Relaxed structures from a DFT study of the reaction P(SiH3)3(g) + Cl* → P(SiH3)2* + SiH3Cl(g) (exchange with a surface group; the two bonds swap partners) at a surface Si atom on Cl-covered Si(110)

They can include metastable forms and reference structures, such as a clean host or a free molecule. Learned potentials proposed many of the starting structures, and made any amorphous part.

A slab (Cl12H21PSi63), relaxed in r2SCAN+rVV10 with the first 24 atoms held:
97
Lattice="11.5311 0 0 0 10.8716 0 0 0 30" pbc="T T F"
H 0 0.499 6
H 3.844 0.499 6
H 7.687 0.499 6
H 1.922 3.578 6
H 5.766 3.578 6
H 9.609 3.578 6
H 0 5.934 6
H 3.844 5.934 6
H 7.687 5.934 6
H 1.922 9.014 6
H 5.766 9.014 6
H 9.609 9.014 6
Si 0 1.359 7.217
Si 3.844 1.359 7.217
Si 7.687 1.359 7.217
Si 1.922 2.718 7.217
Si 5.766 2.718 7.217
Si 9.609 2.718 7.217
Si 0 6.795 7.217
Si 3.844 6.795 7.217
Si 7.687 6.795 7.217
Si 1.922 8.154 7.217
Si 5.766 8.154 7.217
Si 9.609 8.154 7.217
Si 1.922 4.076 9.137
Si 5.766 4.075 9.137
Si 9.609 4.075 9.138
Si 0 5.432 9.122
Si 3.844 5.433 9.123
Si 7.688 5.432 9.121
Si 1.922 9.511 9.137
Si 5.766 9.511 9.138
Si 9.609 9.512 9.137
Si 0 10.869 9.121
Si 3.844 10.868 9.12
Si 7.687 10.869 9.123
Si 0 1.363 11.029
Si 3.844 1.363 11.024
Si 7.687 1.362 11.032
Si 0 6.798 11.029
Si 3.844 6.799 11.03
Si 7.688 6.799 11.027
Si 1.922 2.712 11.06
Si 5.766 2.713 11.062
Si 9.609 2.712 11.063
Si 1.921 8.148 11.061
Si 5.766 8.148 11.063
Si 9.609 8.149 11.062
Si -0.001 5.416 12.919
Si 3.844 5.418 12.921
Si 7.688 5.419 12.917
Si -0.001 10.85 12.916
Si 3.845 10.848 12.909
Si 7.688 10.851 12.923
Si 1.922 4.089 12.976
Si 5.767 4.091 12.978
Si 9.608 4.089 12.98
Si 1.922 9.522 12.978
Si 5.766 9.522 12.982
Si 9.609 9.522 12.981
Si 3.848 1.372 14.76
Si 7.687 1.373 14.782
Si 11.529 1.373 14.772
Si 1.923 2.661 14.837
Si 5.766 2.668 14.844
Si 9.609 2.668 14.849
Si 0.002 6.807 14.779
Si 3.842 6.809 14.782
Si 7.686 6.809 14.777
Si 1.921 8.104 14.849
Si 5.764 8.102 14.854
Si 9.61 8.1 14.85
Cl 3.85 0.401 16.56
Cl 7.684 0.416 16.589
Cl 11.529 0.411 16.577
Cl 0.008 5.843 16.584
Cl 3.837 5.848 16.587
Cl 7.688 5.835 16.576
Cl 1.93 3.298 16.79
Cl 5.753 3.307 16.796
Cl 9.617 3.305 16.801
Cl 5.768 8.741 16.807
Cl 9.608 8.746 16.799
Cl 1.918 8.76 16.792
H 0.229 2.74 19.219
H 3.531 2.951 19.394
P 2.013 0.298 19.701
H 4.979 1.045 19.773
Si 3.707 1.698 20.17
H 10.62 0.915 20.324
Si 0.35 1.697 20.265
H 3.771 2.037 21.617
H 0.572 2.355 21.578
Si 2.099 10.037 21.638
H 1.014 9.025 21.651
H 3.41 9.344 21.705
H 1.957 0.041 22.83

A slab (Cl12H21PSi63), relaxed in r2SCAN+rVV10 with the first 24 atoms held:
97
Lattice="11.5311 0 0 0 10.8716 0 0 0 30" pbc="T T F"
H 0 0.499 6
H 3.844 0.499 6
H 7.687 0.499 6
H 1.922 3.578 6
H 5.766 3.578 6
H 9.609 3.578 6
H 0 5.934 6
H 3.844 5.934 6
H 7.687 5.934 6
H 1.922 9.014 6
H 5.766 9.014 6
H 9.609 9.014 6
Si 0 1.359 7.217
Si 3.844 1.359 7.217
Si 7.687 1.359 7.217
Si 1.922 2.718 7.217
Si 5.766 2.718 7.217
Si 9.609 2.718 7.217
Si 0 6.795 7.217
Si 3.844 6.795 7.217
Si 7.687 6.795 7.217
Si 1.922 8.154 7.217
Si 5.766 8.154 7.217
Si 9.609 8.154 7.217
Si 0 0.002 9.138
Si 3.843 0.001 9.136
Si 7.687 0.001 9.138
Si 1.922 4.08 9.123
Si 5.766 4.081 9.121
Si 9.609 4.08 9.122
Si 0 5.437 9.137
Si 3.844 5.437 9.137
Si 7.688 5.437 9.136
Si 1.922 9.516 9.122
Si 5.765 9.516 9.123
Si 9.609 9.517 9.122
Si 1.922 2.715 11.031
Si 5.765 2.714 11.027
Si 9.609 2.714 11.029
Si 1.921 8.149 11.028
Si 5.766 8.15 11.032
Si 9.61 8.151 11.029
Si 0 1.365 11.063
Si 3.843 1.365 11.06
Si 7.687 1.365 11.062
Si 0 6.8 11.061
Si 3.844 6.8 11.062
Si 7.688 6.801 11.06
Si 1.922 4.097 12.922
Si 5.766 4.098 12.914
Si 9.61 4.096 12.919
Si 1.921 9.531 12.918
Si 5.766 9.533 12.922
Si 9.61 9.533 12.919
Si 0 5.425 12.978
Si 3.844 5.426 12.98
Si 7.688 5.425 12.975
Si 0.001 10.861 12.98
Si 3.843 10.858 12.974
Si 7.688 10.861 12.981
Si 3.844 1.407 14.839
Si 7.69 1.414 14.848
Si 1.924 2.704 14.781
Si 5.764 2.702 14.767
Si 9.613 2.707 14.779
Si 3.844 6.849 14.848
Si 7.687 6.846 14.842
Si 11.529 6.846 14.846
Si 1.92 8.14 14.777
Si 5.767 8.141 14.782
Si 9.608 8.14 14.777
Si 0.001 1.41 14.85
Cl 1.933 3.657 16.591
Cl 5.75 3.664 16.572
Cl 9.607 3.656 16.587
Cl 1.916 9.099 16.583
Cl 5.777 9.087 16.596
Cl 9.603 9.1 16.583
Cl 3.852 0.754 16.786
Cl 7.684 0.771 16.8
Cl 11.529 0.765 16.8
Cl 3.841 6.205 16.798
Cl 7.692 6.181 16.784
Cl 11.529 6.192 16.792
H 5.632 1.636 19.205
H 4.56 4.653 19.421
P 7.525 3.979 19.718
H 5.945 6.609 19.762
Si 5.704 5.208 20.19
H 7.688 0.984 20.31
Si 6.608 2.002 20.258
H 5.916 2.032 21.573
H 9.862 3.559 21.64
H 5.358 5.195 21.635
Si 8.593 4.328 21.662
H 8.902 5.776 21.771
H 7.798 3.915 22.848

A slab (Cl12H21PSi63), relaxed in r2SCAN+rVV10 with the first 24 atoms held:
97
Lattice="11.5311 0 0 0 10.8716 0 0 0 30" pbc="T T F"
H 0 0.499 6
H 3.844 0.499 6
H 7.687 0.499 6
H 1.922 3.578 6
H 5.766 3.578 6
H 9.609 3.578 6
H 0 5.934 6
H 3.844 5.934 6
H 7.687 5.934 6
H 1.922 9.014 6
H 5.766 9.014 6
H 9.609 9.014 6
Si 0 1.359 7.217
Si 3.844 1.359 7.217
Si 7.687 1.359 7.217
Si 1.922 2.718 7.217
Si 5.766 2.718 7.217
Si 9.609 2.718 7.217
Si 0 6.795 7.217
Si 3.844 6.795 7.217
Si 7.687 6.795 7.217
Si 1.922 8.154 7.217
Si 5.766 8.154 7.217
Si 9.609 8.154 7.217
Si 1.922 4.076 9.137
Si 5.766 4.075 9.138
Si 9.609 4.075 9.138
Si -0.001 5.432 9.122
Si 3.844 5.433 9.123
Si 7.687 5.432 9.121
Si 1.922 9.511 9.137
Si 5.765 9.511 9.138
Si 9.609 9.512 9.138
Si 0 10.868 9.121
Si 3.844 10.868 9.12
Si 7.687 10.868 9.123
Si 0 1.363 11.027
Si 3.844 1.363 11.025
Si 7.687 1.362 11.031
Si 0 6.798 11.029
Si 3.844 6.799 11.03
Si 7.687 6.8 11.026
Si 1.922 2.712 11.061
Si 5.766 2.713 11.063
Si 9.609 2.712 11.063
Si 1.921 8.148 11.062
Si 5.766 8.148 11.063
Si 9.609 8.149 11.063
Si 0 5.417 12.919
Si 3.844 5.418 12.921
Si 7.687 5.419 12.914
Si -0.001 10.85 12.913
Si 3.844 10.848 12.909
Si 7.687 10.851 12.921
Si 1.922 4.089 12.979
Si 5.766 4.091 12.98
Si 9.608 4.091 12.98
Si 1.921 9.523 12.98
Si 5.766 9.522 12.983
Si 9.609 9.522 12.983
Si 3.847 1.371 14.762
Si 7.687 1.373 14.78
Si 11.527 1.372 14.768
Si 1.922 2.659 14.841
Si 5.765 2.667 14.846
Si 9.608 2.668 14.847
Si 0.003 6.806 14.779
Si 3.842 6.809 14.782
Si 7.687 6.808 14.774
Si 1.921 8.104 14.851
Si 5.765 8.101 14.855
Si 9.611 8.099 14.854
Cl 3.853 0.393 16.558
Cl 7.688 0.408 16.583
Cl 11.521 0.401 16.568
Cl 0.011 5.835 16.58
Cl 3.834 5.841 16.584
Cl 7.686 5.825 16.568
Cl 1.928 3.288 16.796
Cl 5.751 3.3 16.801
Cl 9.616 3.301 16.801
Cl 5.774 8.735 16.808
Cl 9.605 8.735 16.806
Cl 1.917 8.756 16.796
H 0.179 2.779 19.259
H 3.509 2.971 19.433
P 1.963 0.331 19.681
H 4.926 1.058 19.89
H 10.545 0.895 20.233
Si 3.641 1.723 20.226
Si 0.269 1.688 20.258
H 0.924 8.991 21.528
H 0.439 2.282 21.609
H 3.323 9.289 21.628
Si 2.018 9.994 21.572
H 3.644 2.071 21.671
H 1.865 10.82 22.798

A slab (Cl12H21PSi63), relaxed in r2SCAN+rVV10 with the first 24 atoms held:
97
Lattice="11.5311 0 0 0 10.8716 0 0 0 30" pbc="T T F"
H 0 0.499 6
H 3.844 0.499 6
H 7.687 0.499 6
H 1.922 3.578 6
H 5.766 3.578 6
H 9.609 3.578 6
H 0 5.934 6
H 3.844 5.934 6
H 7.687 5.934 6
H 1.922 9.014 6
H 5.766 9.014 6
H 9.609 9.014 6
Si 0 1.359 7.217
Si 3.844 1.359 7.217
Si 7.687 1.359 7.217
Si 1.922 2.718 7.217
Si 5.766 2.718 7.217
Si 9.609 2.718 7.217
Si 0 6.795 7.217
Si 3.844 6.795 7.217
Si 7.687 6.795 7.217
Si 1.922 8.154 7.217
Si 5.766 8.154 7.217
Si 9.609 8.154 7.217
Si 0 0.002 9.139
Si 3.843 0.002 9.139
Si 7.688 0.002 9.139
Si 1.922 4.082 9.118
Si 5.765 4.081 9.119
Si 9.609 4.081 9.121
Si 0 5.438 9.139
Si 3.844 5.438 9.14
Si 7.687 5.438 9.138
Si 1.922 9.516 9.121
Si 5.765 9.517 9.12
Si 9.609 9.517 9.12
Si 1.922 2.714 11.022
Si 5.765 2.714 11.023
Si 9.609 2.715 11.028
Si 9.609 8.15 11.024
Si 1.921 8.15 11.027
Si 5.765 8.151 11.026
Si 0 1.365 11.065
Si 3.843 1.364 11.067
Si 7.687 1.365 11.066
Si 0 6.8 11.067
Si 3.844 6.801 11.067
Si 7.687 6.801 11.064
Si 1.921 4.098 12.905
Si 5.766 4.098 12.907
Si 9.609 4.099 12.915
Si 1.921 9.531 12.915
Si 5.764 9.533 12.913
Si 9.61 9.534 12.91
Si 0 5.427 12.99
Si 3.843 5.426 12.988
Si 7.687 5.427 12.985
Si 0 10.862 12.986
Si 3.842 10.86 12.989
Si 7.687 10.86 12.985
Si 1.92 2.707 14.76
Si 5.766 2.705 14.76
Si 9.609 2.709 14.773
Si 1.923 8.143 14.775
Si 5.765 8.144 14.771
Si 9.609 8.146 14.768
Si -0.001 1.415 14.856
Si 3.843 1.416 14.858
Si 7.688 1.414 14.854
Si 3.844 6.849 14.861
Si -0.001 6.853 14.863
Si 7.688 6.852 14.855
Cl 1.912 3.726 16.533
Cl 5.767 3.715 16.539
Cl 9.605 9.15 16.55
Cl 9.604 3.701 16.563
Cl 1.93 9.145 16.559
Cl 5.762 9.145 16.554
Cl 0.007 0.806 16.819
Cl 3.845 0.819 16.826
Cl 7.681 0.808 16.819
Cl 3.852 6.242 16.825
Cl 7.683 6.237 16.812
Cl 11.52 6.246 16.826
H 3.536 3.133 19.027
H 6.413 2.03 19.432
H 8.404 3.375 19.73
P 5.808 5.006 19.792
Si 7.013 3.153 20.195
Si 3.813 4.046 20.161
H 2.777 5.11 20.206
H 3.764 3.274 21.429
H 7.042 2.794 21.638
Si 6.055 5.963 21.806
H 5.267 7.221 21.825
H 7.491 6.286 21.995
H 5.606 5.094 22.923

A slab (Cl11H18PSi62), relaxed in r2SCAN+rVV10 with the first 24 atoms held:
92
Lattice="11.5311 0 0 0 10.8716 0 0 0 30" pbc="T T F"
H 0 0.499 6
H 3.844 0.499 6
H 7.687 0.499 6
H 1.922 3.578 6
H 5.766 3.578 6
H 9.609 3.578 6
H 0 5.934 6
H 3.844 5.934 6
H 7.687 5.934 6
H 1.922 9.014 6
H 5.766 9.014 6
H 9.609 9.014 6
Si 0 1.359 7.217
Si 3.844 1.359 7.217
Si 7.687 1.359 7.217
Si 1.922 2.718 7.217
Si 5.766 2.718 7.217
Si 9.609 2.718 7.217
Si 0 6.795 7.217
Si 3.844 6.795 7.217
Si 7.687 6.795 7.217
Si 1.922 8.154 7.217
Si 5.766 8.154 7.217
Si 9.609 8.154 7.217
Si 7.683 0.001 9.127
Si 1.919 4.081 9.138
Si 9.611 4.077 9.137
Si -0.001 5.44 9.119
Si 3.849 5.428 9.118
Si 7.684 5.425 9.104
Si 1.927 9.504 9.149
Si 5.767 9.509 9.138
Si 9.602 9.507 9.15
Si 0 10.858 9.113
Si 3.846 10.862 9.099
Si 5.768 4.066 9.169
Si -0.001 1.358 11.006
Si 3.848 1.378 10.971
Si 7.681 1.367 11.038
Si 0.001 6.815 11.02
Si 3.857 6.782 11.029
Si 7.675 6.78 11.004
Si 1.92 2.713 11.06
Si 5.763 2.724 11.138
Si 9.609 2.706 11.057
Si 1.941 8.147 11.093
Si 5.768 8.147 11.065
Si 9.592 8.144 11.088
Si 3.865 0.02 12.842
Si 7.681 0.007 12.941
Si 3.862 5.397 12.918
Si 7.657 5.369 12.863
Si 11.53 5.41 12.88
Si 0 10.825 12.87
Si 1.923 4.09 12.985
Si 9.609 4.084 12.972
Si 1.944 9.543 13.014
Si 5.767 9.542 12.977
Si 9.593 9.521 13.023
Si 5.754 4.018 13.161
Si 0.019 1.332 14.715
Si 3.895 1.398 14.703
Si 3.824 6.821 14.745
Si 7.659 6.788 14.672
Si 11.528 6.786 14.736
Si 7.684 1.375 14.834
Si 1.937 2.637 14.834
Si 9.635 2.633 14.819
Si 5.756 8.1 14.833
Si 1.9 8.101 14.889
Si 9.593 8.054 14.88
Si 5.788 2.671 15.217
Cl 3.655 10.852 16.175
Cl 7.565 5.591 16.341
Cl 11.521 0.229 16.443
Cl 7.851 0.263 16.548
Cl 0.03 5.702 16.47
Cl 3.867 5.726 16.473
Cl 1.922 3.17 16.825
Cl 9.723 3.205 16.797
Cl 5.844 8.637 16.822
Cl 1.834 8.526 16.913
Cl 9.588 8.527 16.885
P 5.469 3.18 17.463
H 5.473 0.113 18.479
H 8.138 4.512 18.609
H 3.315 1.254 18.675
Si 4.783 1.4 18.699
Si 7.2 3.419 18.916
H 7.943 2.166 19.2
H 5.155 1.882 20.054
H 6.439 3.827 20.121
